Relaxed crystal structures

PdHf2O5 (P4/mbm), relaxed in r2SCAN:
{"group": "P4/mbm", "cell": {"a": 6.084, "c": 5.707}, "sites": [["Pd", "2c", 0, 0.5, 0.5], ["Hf", "4g", 0.1737, 0.6737, 0], ["O", "2a", 0, 0, 0], ["O", "8k", 0.3639, 0.8639, 0.2172]]}

PdHf2O5 (P212121), relaxed in r2SCAN:
{"group": "P2_12_12_1", "cell": {"a": 7.071, "b": 3.854, "c": 16.672}, "sites": [["Pd", "4a", 0.4232, 1.2492, 0.0056], ["Hf", "4a", 0.1839, 0.3647, 0.8526], ["Hf", "4a", 0.6642, 0.3516, 0.8047], ["O", "4a", 0.1749, 0.4541, 0.9709], ["O", "4a", 0.4656, 0.3231, 0.8884], ["O", "4a", 0.8911, 0.33, 0.8717], ["O", "4a", 0.6337, 0.8529, 0.7641], ["O", "4a", 0.1753, 0.8554, 0.8071]]}

PdHf2O5 (P-1), relaxed in r2SCAN:
{"group": "P-1", "cell": {"a": 6.583, "b": 7.211, "c": 17.977, "alpha": 90.2, "beta": 88.84, "gamma": 63.52}, "sites": [["Hf", "2i", 0.7468, 0.5016, 0.2644], ["Hf", "2i", 0.3023, 0.4021, 0.277], ["Hf", "2i", 0.7887, 0.9531, 0.2797], ["Hf", "2i", 0.2689, 0.9513, 0.2451], ["Hf", "2i", 0.059, 0.87, 0.081], ["Hf", "2i", 0.6264, 0.764, 0.0927], ["Hf", "2i", 0.1001, 0.3196, 0.1103], ["Hf", "2i", 0.5794, 0.3191, 0.0712], ["Pd", "2i", 0.951, 0.1177, 0.4289], ["Pd", "2i", 0.4344, 0.1258, 0.4295], ["Pd", "2i", 0.4482, 0.6169, 0.4315], ["Pd", "2i", 0.9457, 0.6157, 0.4344], ["O", "2i", 0.0463, 0.9832, 0.3299], ["O", "2i", -0.0136, 0.9371, 0.1921], ["O", "2i", 0.6561, 0.2697, 0.2777], ["O", "2i", 0.3882, 0.6427, 0.2647], ["O", "2i", -0.0367, 0.6328, 0.297], ["O", "2i", 0.0766, 0.2834, 0.2316], ["O", "2i", 0.4347, 0.0748, 0.3163], ["O", "2i", 0.6261, 0.8104, 0.213], ["O", "2i", 0.3753, 0.3415, 0.1615], ["O", "2i", 0.3017, 0.3026, 0.0202], ["O", "2i", 0.9805, 0.6311, 0.1002], ["O", "2i", 0.7, 0.0058, 0.0742], ["O", "2i", 0.2927, 0.9848, 0.1249], ["O", "2i", 0.3926, 0.6503, 0.0512], ["O", "2i", 0.7372, 0.4561, 0.1419], ["O", "2i", 0.9449, 0.1805, 0.0397], ["O", "2i", 0.792, 0.4356, 0.392], ["O", "2i", 0.2949, 0.4281, 0.3994], ["O", "2i", 0.5902, 0.8127, 0.4603], ["O", "2i", 0.1049, 0.8032, 0.4639]]}

PdHf2O5 (C2), relaxed in r2SCAN:
{"group": "C2", "cell": {"a": 54.709, "b": 5.205, "c": 6.654, "beta": 93.99}, "sites": [["Hf", "4c", 0.0915, 0.02, 0.326], ["Hf", "4c", 0.0808, 0.9497, 0.8152], ["Hf", "4c", 0.1272, 0.4392, 0.0774], ["Hf", "4c", 0.1169, 0.5201, 0.5929], ["Hf", "4c", 0.1639, 0.021, 0.8401], ["Hf", "4c", 0.154, 0.9376, 0.3527], ["Hf", "4c", 0.2004, 0.4371, 0.6018], ["Hf", "4c", 0.1903, 0.5211, 0.1138], ["Hf", "4c", 0.2368, 0.0216, 0.363], ["Hf", "4c", 0.2267, 0.9366, 0.8755], ["Pd", "4c", 0.0539, 0.4883, 0.0152], ["Pd", "4c", 0.0509, 0.4983, 0.5191], ["Pd", "4c", 0.0339, 0.0031, 0.2413], ["Pd", "4c", 0.022, -0.036, 0.7714], ["Pd", "2a", 0, 0.4764, 0], ["Pd", "2b", 0, 0.4773, 0.5], ["O", "4c", 0.0842, 0.7349, 0.5327], ["O", "4c", 0.0917, 0.2038, 0.6046], ["O", "4c", 0.1001, 0.154, 0.0397], ["O", "4c", 0.1194, 0.7301, 0.2959], ["O", "4c", 0.1253, 0.2451, 0.3653], ["O", "4c", 0.1056, 0.6513, 0.8785], ["O", "4c", 0.1388, 0.313, 0.7989], ["O", "4c", 0.1563, 0.7359, 0.0599], ["O", "4c", 0.1614, 0.2204, 0.1322], ["O", "4c", 0.1422, 0.8146, 0.6347], ["O", "4c", 0.1756, 0.1442, 0.5572], ["O", "4c", 0.1929, 0.7213, 0.821], ["O", "4c", 0.1977, 0.2369, 0.8942], ["O", "4c", 0.1786, 0.6431, 0.3969], ["O", "4c", 0.2122, 0.3166, 0.3182], ["O", "4c", 0.2294, 0.7372, 0.5824], ["O", "4c", 0.2342, 0.2213, 0.6561], ["O", "4c", 0.2149, 0.8168, 0.1586], ["O", "4c", 0.2487, 0.1411, 0.0797], ["O", "4c", 0.0585, 0.2874, 0.2754], ["O", "4c", 0.0646, 0.8243, 0.1419], ["O", "4c", 0.0504, 0.1944, 0.8178], ["O", "4c", 0.0486, 0.7022, 0.7685], ["O", "4c", 0.0039, 0.2358, 0.2557], ["O", "4c", 0.0062, 0.7182, 0.2502]]}

PdHf2O5 (P21/c), relaxed in r2SCAN:
{"group": "P2_1/c", "cell": {"a": 6.63, "b": 5.284, "c": 10.791, "beta": 100.76}, "sites": [["Pd", "2a", 0, 0, 0], ["Pd", "2b", 0.5, 0, 0], ["Hf", "4e", 0.3562, 0.5161, 0.1944], ["Hf", "4e", 0.8498, 0.444, 0.1278], ["O", "4e", 0.265, 0.7966, 0.0459], ["O", "4e", 0.137, 0.3399, 0.0481], ["O", "4e", 0.5645, 0.2512, 0.1431], ["O", "4e", 0.6541, 0.6927, 0.1936], ["O", "4e", 0.0769, 0.645, 0.2424]]}

PdHf2O5 (P-1), relaxed in r2SCAN:
{"group": "P-1", "cell": {"a": 6.712, "b": 5.222, "c": 27.122, "alpha": 91.54, "beta": 95.83, "gamma": 90.02}, "sites": [["Hf", "2i", 0.7368, 0.0408, 0.99], ["Hf", "2i", 0.0276, 0.4668, 0.0632], ["Hf", "2i", 0.5531, 0.5535, 0.0833], ["Hf", "2i", 0.318, 0.0613, 0.137], ["Hf", "2i", 0.8433, 0.9797, 0.1558], ["Hf", "2i", 0.6059, 0.4885, 0.2107], ["Hf", "2i", 0.1381, 0.5771, 0.2311], ["Hf", "2i", 0.9042, 0.0798, 0.2798], ["Hf", "2i", 0.4165, 1.0077, 0.3056], ["Hf", "2i", 0.1819, 0.5084, 0.3662], ["Pd", "2i", 0.6329, 0.5607, 0.3532], ["Pd", "2i", 0.9282, 0.0689, 0.3806], ["Pd", "2i", 0.5634, 0.0269, 0.4261], ["Pd", "2i", 0.876, 0.5208, 0.4507], ["Pd", "2i", 0.195, -0.0002, 0.4758], ["O", "2i", 0.9658, 0.759, 0.0046], ["O", "2i", 0.5623, 0.8418, 0.0338], ["O", "2i", 0.2562, 0.7525, 0.078], ["O", "2i", 0.3245, 0.2677, 0.0688], ["O", "2i", 0.8525, 0.6783, 0.1068], ["O", "2i", 0.728, 0.3424, 0.0395], ["O", "2i", 0.5468, 0.7796, 0.151], ["O", "2i", 0.6141, 0.2622, 0.1422], ["O", "2i", 0.1412, 0.8629, 0.1803], ["O", "2i", 0.0188, 0.1795, 0.1128], ["O", "2i", 0.8372, 0.7772, 0.2247], ["O", "2i", 0.9055, 0.2937, 0.2146], ["O", "2i", 0.4343, 0.7121, 0.2526], ["O", "2i", 0.3101, 0.361, 0.1873], ["O", "2i", 0.1281, 0.7969, 0.2982], ["O", "2i", 0.191, 0.2864, 0.2899], ["O", "2i", 0.6006, 0.2057, 0.2615], ["O", "2i", 0.7341, 0.89, 0.3282], ["O", "2i", 0.8834, 0.3791, 0.3362], ["O", "2i", 0.4419, 0.2726, 0.3702], ["O", "2i", 0.4099, 0.7805, 0.3715], ["O", "2i", 0.1068, 0.2878, 0.4262], ["O", "2i", 0.0569, 0.7641, 0.4162], ["O", "2i", 0.6991, 0.2648, 0.4773], ["O", "2i", 0.6745, 0.7665, 0.4727]]}

PdHf2O5 (P21/c), relaxed in r2SCAN:
{"group": "P2_1/c", "cell": {"a": 6.765, "b": 5.239, "c": 10.99, "beta": 101.5}, "sites": [["Pd", "4e", 0.5853, 0.5044, 0.1516], ["Hf", "4e", 0.7441, 0.9594, 0.0252], ["Hf", "4e", 0.0585, 0.4489, 0.1574], ["O", "4e", 0.0452, 0.7568, 0.0152], ["O", "4e", 0.4752, 0.8415, 0.0842], ["O", "4e", 0.3148, 0.3309, 0.1043], ["O", "4e", 0.8081, 0.2032, 0.1914], ["O", "4e", 0.837, 0.7092, 0.1876]]}

PdHf2O5 (P-1), no spin, relaxed in r2SCAN:
{"group": "P-1", "cell": {"a": 6.771, "b": 5.229, "c": 5.958, "alpha": 68.06, "beta": 100.67, "gamma": 90.27}, "sites": [["Pd", "2i", 0.5812, 0.377, 0.306], ["Hf", "2i", 0.7462, 0.9342, 0.0522], ["Hf", "2i", 0.0585, 0.319, 0.3148], ["O", "2i", 0.0432, 0.7404, 0.0404], ["O", "2i", 0.4741, 0.7722, 0.1638], ["O", "2i", 0.3122, 0.243, 0.2071], ["O", "2i", 0.8206, 0.0515, 0.3708], ["O", "2i", 0.8285, 0.5513, 0.385]]}

PdHf2O5 (P2/m), relaxed in r2SCAN:
{"group": "P2/m", "cell": {"a": 6.71, "b": 3.209, "c": 9.484, "beta": 99.09}, "sites": [["Pd", "1f", 0, 0.5, 0.5], ["Pd", "1g", 0.5, 0, 0.5], ["Hf", "2m", 0.7907, 0, 0.1713], ["Hf", "2n", 0.293, 0.5, 0.1951], ["O", "2m", 0.4898, 0, 0.1929], ["O", "2m", 0.0999, 0, 0.1828], ["O", "2n", 0.8344, 0.5, 0.3076], ["O", "2n", 0.7514, 0.5, 0.0263], ["O", "2n", 0.3002, 0.5, 0.4269]]}

PdHf2O5 (P1), relaxed in r2SCAN:
{"group": "P1", "cell": {"a": 6.72, "b": 5.237, "c": 25.041, "alpha": 91.85, "beta": 99.79, "gamma": 90.05}, "sites": [["Hf", "1a", 0.734, 0.043, 0.9888], ["Hf", "1a", 0.0454, 0.4678, 0.0685], ["Hf", "1a", 0.5763, 0.5547, 0.0906], ["Hf", "1a", 0.3557, 0.0675, 0.149], ["Hf", "1a", 0.8879, 0.9845, 0.1697], ["Hf", "1a", 0.6655, 0.4925, 0.2289], ["Hf", "1a", 0.2041, 0.5812, 0.2529], ["Hf", "1a", 0.989, 0.0918, 0.3046], ["Hf", "1a", 0.4921, 1.018, 0.33], ["Hf", "1a", 0.2661, 0.961, 0.0104], ["Hf", "1a", 0.9548, 0.5312, 0.9304], ["Hf", "1a", 0.423, 0.4406, 0.9081], ["Hf", "1a", 0.6405, 0.9335, 0.8508], ["Hf", "1a", 0.1127, 0.0222, 0.829], ["Hf", "1a", 0.3308, 0.521, 0.767], ["Hf", "1a", 0.7918, 0.3926, 0.7497], ["Hf", "1a", 0.0384, 0.9322, 0.6904], ["Hf", "1a", 0.4628, 0.0405, 0.6561], ["Pd", "1a", 0.7435, 0.5577, 0.3865], ["Pd", "1a", 0.0363, 0.0597, 0.4184], ["Pd", "1a", 0.3699, 0.5304, 0.4384], ["Pd", "1a", 0.6647, 0.0306, 0.4634], ["Pd", "1a", 0.003, 0.5235, 0.4975], ["Pd", "1a", 0.2469, 0.4922, 0.6073], ["Pd", "1a", 0.9447, 0.9885, 0.5754], ["Pd", "1a", 0.6308, 0.5206, 0.5547], ["Pd", "1a", 0.3267, 0.0195, 0.5286], ["O", "1a", 0.9672, 0.7637, 0.0017], ["O", "1a", 0.5704, 0.8409, 0.0336], ["O", "1a", 0.2783, 0.7504, 0.0819], ["O", "1a", 0.3443, 0.2662, 0.0719], ["O", "1a", 0.8815, 0.683, 0.1135], ["O", "1a", 0.738, 0.3476, 0.0397], ["O", "1a", 0.5899, 0.788, 0.162], ["O", "1a", 0.6556, 0.2685, 0.1518], ["O", "1a", 0.1922, 0.8687, 0.194], ["O", "1a", 0.0492, 0.1791, 0.1196], ["O", "1a", 0.899, 0.7803, 0.2426], ["O", "1a", 0.9607, 0.2987, 0.2313], ["O", "1a", 0.5104, 0.7167, 0.2747], ["O", "1a", 0.3629, 0.376, 0.1997], ["O", "1a", 0.2139, 0.8243, 0.3193], ["O", "1a", 0.2745, 0.2844, 0.3067], ["O", "1a", 0.6716, 0.2068, 0.2826], ["O", "1a", 0.8402, 0.8811, 0.3587], ["O", "1a", 0.9689, 0.3463, 0.3691], ["O", "1a", 0.5584, 0.2776, 0.4064], ["O", "1a", 0.5258, 0.7917, 0.405], ["O", "1a", 0.2101, 0.2799, 0.4747], ["O", "1a", 0.1804, 0.7788, 0.4697], ["O", "1a", 0.0338, 0.245, 0.9921], ["O", "1a", 0.4274, 0.1541, 0.9596], ["O", "1a", 0.7225, 0.2404, 0.9123], ["O", "1a", 0.6542, 0.725, 0.9216], ["O", "1a", 0.1179, 0.3181, 0.8809], ["O", "1a", 0.2593, 0.6593, 0.9531], ["O", "1a", 0.4122, 0.2243, 0.8313], ["O", "1a", 0.3399, 0.7415, 0.84], ["O", "1a", 0.8058, 0.1367, 0.8038], ["O", "1a", 0.9476, 0.8118, 0.8728], ["O", "1a", 0.1009, 0.2267, 0.7543], ["O", "1a", 0.0181, 0.6957, 0.7549], ["O", "1a", 0.4902, 0.3418, 0.7149], ["O", "1a", 0.6389, 0.6333, 0.7936], ["O", "1a", 0.7601, 0.0827, 0.6865], ["O", "1a", 0.342, 0.8277, 0.7127], ["O", "1a", 0.1495, 0.1718, 0.6388], ["O", "1a", 0.014, 0.6902, 0.6266], ["O", "1a", 0.4409, 0.7751, 0.5903], ["O", "1a", 0.4677, 0.2672, 0.5885], ["O", "1a", 0.7878, 0.7675, 0.519], ["O", "1a", 0.8175, 0.2691, 0.525]]}

PdHf2O5 (C2), no spin, relaxed in r2SCAN:
{"group": "C2", "cell": {"a": 33.027, "b": 5.184, "c": 6.647, "beta": 95.76}, "sites": [["Hf", "4c", 0.1076, 0.0209, 0.3279], ["Hf", "4c", 0.089, 0.9459, 0.8136], ["Hf", "4c", 0.1668, 0.4387, 0.0867], ["Hf", "4c", 0.1496, 0.52, 0.6005], ["Hf", "4c", 0.228, 0.0201, 0.8597], ["Hf", "4c", 0.2114, 0.9375, 0.3697], ["Pd", "4c", 0.0446, 0.4819, 0.0008], ["Pd", "4c", 0.0392, 0.4942, 0.5156], ["Pd", "4c", 0.0125, 0.9823, 0.2217], ["O", "4c", 0.0951, 0.7357, 0.5336], ["O", "4c", 0.108, 0.2036, 0.6082], ["O", "4c", 0.1207, 0.1581, 0.0415], ["O", "4c", 0.154, 0.7299, 0.3045], ["O", "4c", 0.1635, 0.2438, 0.3738], ["O", "4c", 0.1311, 0.655, 0.8823], ["O", "4c", 0.1856, 0.3103, 0.8124], ["O", "4c", 0.2153, 0.7347, 0.0781], ["O", "4c", 0.2239, 0.2209, 0.151], ["O", "4c", 0.1925, 0.8108, 0.6485], ["O", "4c", 0.2466, 0.1493, 0.5803], ["O", "4c", 0.0525, 0.2782, 0.2684], ["O", "4c", 0.0648, 0.8135, 0.1311], ["O", "4c", 0.0368, 0.1988, 0.7786], ["O", "4c", 0.0334, 0.7089, 0.761]]}

PdHf2O5 (P-1), relaxed in r2SCAN:
{"group": "P-1", "cell": {"a": 4.991, "b": 5.244, "c": 36.448, "alpha": 89.32, "beta": 99.51, "gamma": 89.81}, "sites": [["Hf", "2i", 0.2815, 0.0396, 0.0304], ["Hf", "2i", 0.7269, 0.5387, 0.0421], ["Hf", "2i", 0.291, 0.449, 0.1031], ["Hf", "2i", 0.7367, 0.9487, 0.1148], ["Hf", "2i", 0.3001, 0.0275, 0.1757], ["Hf", "2i", 0.7447, 0.5261, 0.1872], ["Hf", "2i", 0.3082, 0.4374, 0.248], ["Hf", "2i", 0.7605, 0.9381, 0.2597], ["Hf", "2i", 0.3213, 0.0306, 0.3219], ["Hf", "2i", 0.7644, 0.5152, 0.3292], ["Pd", "2i", 0.3732, 0.5144, 0.393], ["Pd", "2i", 0.8712, 0.011, 0.3925], ["Pd", "2i", 0.9354, 0.5045, 0.4464], ["Pd", "2i", 0.4357, 0.0045, 0.4463], ["Pd", "1b", 0, 0, 0.5], ["Pd", "1h", 0.5, 0.5, 0.5], ["O", "2i", 0.5564, 0.2602, 0.0029], ["O", "2i", 0.9255, 0.8439, 0.024], ["O", "2i", 0.0836, 0.342, 0.0487], ["O", "2i", 0.4519, 0.7546, 0.0698], ["O", "2i", 0.5662, 0.233, 0.0754], ["O", "2i", 0.9341, 0.6454, 0.0967], ["O", "2i", 0.0933, 0.1428, 0.1211], ["O", "2i", 0.4618, 0.7279, 0.1423], ["O", "2i", 0.5747, 0.2485, 0.148], ["O", "2i", 0.9427, 0.8344, 0.1696], ["O", "2i", 0.1047, 0.3346, 0.1933], ["O", "2i", 0.4716, 0.743, 0.215], ["O", "2i", 0.5865, 0.2208, 0.2204], ["O", "2i", 0.95, 0.6272, 0.2423], ["O", "2i", 0.1205, 0.1209, 0.2645], ["O", "2i", 0.4859, 0.7159, 0.2877], ["O", "2i", 0.5933, 0.2354, 0.2926], ["O", "2i", 0.9754, 0.8269, 0.3149], ["O", "2i", 0.1099, 0.3311, 0.3321], ["O", "2i", 0.5734, 0.7746, 0.3633], ["O", "2i", 0.6026, 0.2679, 0.3662], ["O", "2i", 0.1559, 0.2575, 0.4194], ["O", "2i", 0.1512, 0.7579, 0.4194], ["O", "2i", 0.718, 0.2521, 0.473], ["O", "2i", 0.7179, 0.7522, 0.4733]]}

PdHf2O5 (P21/c), relaxed in r2SCAN:
{"group": "P2_1/c", "cell": {"a": 14.117, "b": 5.24, "c": 10.844, "beta": 110.75}, "sites": [["Pd", "4e", 0.0045, 0.0388, 0.1325], ["Pd", "4e", 0.1118, 0.0133, 0.5311], ["Hf", "4e", 0.1908, 0.5569, 0.3316], ["Hf", "4e", 0.2453, 0.0397, 0.158], ["Hf", "4e", 0.3802, 0.539, 0.0037], ["Hf", "4e", 0.4329, 0.0431, 0.8266], ["O", "4e", 0.0943, 0.6896, 0.8733], ["O", "4e", 0.1234, 0.7167, 0.653], ["O", "4e", 0.1293, 0.2308, 0.6914], ["O", "4e", 0.1325, 0.1515, 0.9534], ["O", "4e", 0.2904, 0.6642, 0.5235], ["O", "4e", 0.3122, 0.2435, 0.3542], ["O", "4e", 0.3144, 0.7383, 0.8038], ["O", "4e", 0.3352, 0.1692, 0.6334], ["O", "4e", 0.4781, 0.6639, 0.1945], ["O", "4e", 0.4995, 0.2414, 0.0241]]}

PdHf2O5 (P-1), no spin, relaxed in r2SCAN:
{"group": "P-1", "cell": {"a": 3.366, "b": 5.86, "c": 48.079, "alpha": 92.52, "beta": 90.67, "gamma": 90.42}, "sites": [["Hf", "2i", 0.7571, 0.8965, 0.0288], ["Hf", "2i", 0.2572, 0.4195, 0.0437], ["Hf", "2i", 0.7714, 0.2126, 0.1013], ["Hf", "2i", 0.2714, 0.7355, 0.1162], ["Hf", "2i", 0.7857, 0.5286, 0.1738], ["Hf", "2i", 0.2857, 0.0516, 0.1887], ["Hf", "2i", 0.8003, 0.8445, 0.2463], ["Hf", "2i", 0.2995, 0.3675, 0.2612], ["Hf", "2i", 0.8153, 0.1591, 0.3189], ["Hf", "2i", 0.3355, 0.6782, 0.3342], ["Pd", "2i", 0.05, 0.9526, 0.3917], ["Pd", "2i", 0.6009, 0.4601, 0.3893], ["Pd", "2i", 0.0132, 0.7228, 0.4451], ["Pd", "2i", 0.5274, 0.2258, 0.4448], ["Pd", "1g", 0, 0.5, 0.5], ["Pd", "1f", 0.5, 0, 0.5], ["O", "2i", 0.2534, 0.1289, 0.0146], ["O", "2i", 0.7548, 0.5303, 0.0246], ["O", "2i", 0.2595, 0.7857, 0.0479], ["O", "2i", 0.7609, 0.1872, 0.0579], ["O", "2i", 0.2677, 0.4449, 0.0871], ["O", "2i", 0.7691, 0.8463, 0.0971], ["O", "2i", 0.2737, 0.1018, 0.1204], ["O", "2i", 0.7752, 0.5032, 0.1304], ["O", "2i", 0.2819, 0.7609, 0.1596], ["O", "2i", 0.7834, 0.1623, 0.1696], ["O", "2i", 0.288, 0.4178, 0.1929], ["O", "2i", 0.7895, 0.8192, 0.2029], ["O", "2i", 0.2961, 0.0771, 0.2321], ["O", "2i", 0.7975, 0.4781, 0.2421], ["O", "2i", 0.3027, 0.7336, 0.2654], ["O", "2i", 0.8033, 0.135, 0.2754], ["O", "2i", 0.3086, 0.3924, 0.3047], ["O", "2i", 0.8196, 0.7886, 0.3148], ["O", "2i", 0.3173, 0.047, 0.3379], ["O", "2i", 0.8106, 0.442, 0.3483], ["O", "2i", 0.5316, 0.7711, 0.3766], ["O", "2i", 0.5733, 0.141, 0.4041], ["O", "2i", 0.511, 0.5405, 0.4305], ["O", "2i", 0.5187, 0.9072, 0.4592], ["O", "2i", 0.4971, 0.3169, 0.4858]]}
